Relaxed structures: Cu3Sn with Ni on 6 of 30 Cu sites and Pb on 1 of 10 Sn sites

The cell and atoms relaxed within their starting symmetry. The learned potential PET-MAD chose the sites of any additives.

The crystal (Cu24Ni6PbSn9), relaxed in r2SCAN:
{"group": "Pm", "cell": {"a": 5.471, "b": 4.28, "c": 23.723, "beta": 96.57}, "sites": [["Cu", "1a", 0.0557, 0, 0.6273], ["Cu", "1a", 0.1593, 0, 0.8236], ["Cu", "1a", 0.2567, 0, 0.0406], ["Cu", "1a", 0.4703, 0, 0.433], ["Cu", "1a", 0.5646, 0, 0.1465], ["Cu", "1a", 0.6723, 0, 0.8243], ["Cu", "1a", 0.6806, 0, 0.3419], ["Cu", "1a", 0.7585, 0, 0.5356], ["Cu", "1a", 0.7878, 0, 0.0389], ["Cu", "1a", 0.8634, 0, 0.2389], ["Cu", "1a", 0.8684, 0, 0.7303], ["Cu", "1a", 0.9777, 0, 0.9463], ["Cu", "1b", 0.0381, 0.5, 0.0718], ["Cu", "1b", 0.1219, 0.5, 0.7609], ["Cu", "1b", 0.1235, 0.5, 0.2638], ["Cu", "1b", 0.2192, 0.5, 0.9774], ["Cu", "1b", 0.238, 0.5, 0.4586], ["Cu", "1b", 0.3147, 0.5, 0.6508], ["Cu", "1b", 0.3335, 0.5, 0.1726], ["Cu", "1b", 0.4258, 0.5, 0.8487], ["Cu", "1b", 0.5284, 0.5, 0.5611], ["Cu", "1b", 0.6495, 0.5, 0.7632], ["Cu", "1b", 0.7655, 0.5, 0.9769], ["Cu", "1b", 0.9399, 0.5, 0.3669], ["Ni", "1a", 0.3662, 0, 0.2396], ["Ni", "1a", 0.5572, 0, 0.6278], ["Ni", "1a", 0.9743, 0, 0.4335], ["Ni", "1b", 0.0213, 0.5, 0.56], ["Ni", "1b", 0.4392, 0.5, 0.3665], ["Ni", "1b", 0.8272, 0.5, 0.172], ["Pb", "1a", 0.4682, 0, 0.9299], ["Sn", "1a", 0.0627, 0, 0.1441], ["Sn", "1a", 0.1801, 0, 0.3368], ["Sn", "1a", 0.2546, 0, 0.5316], ["Sn", "1a", 0.3697, 0, 0.725], ["Sn", "1b", 0.5429, 0.5, 0.0737], ["Sn", "1b", 0.6239, 0.5, 0.269], ["Sn", "1b", 0.7421, 0.5, 0.4625], ["Sn", "1b", 0.818, 0.5, 0.6581], ["Sn", "1b", 0.939, 0.5, 0.8697]]}
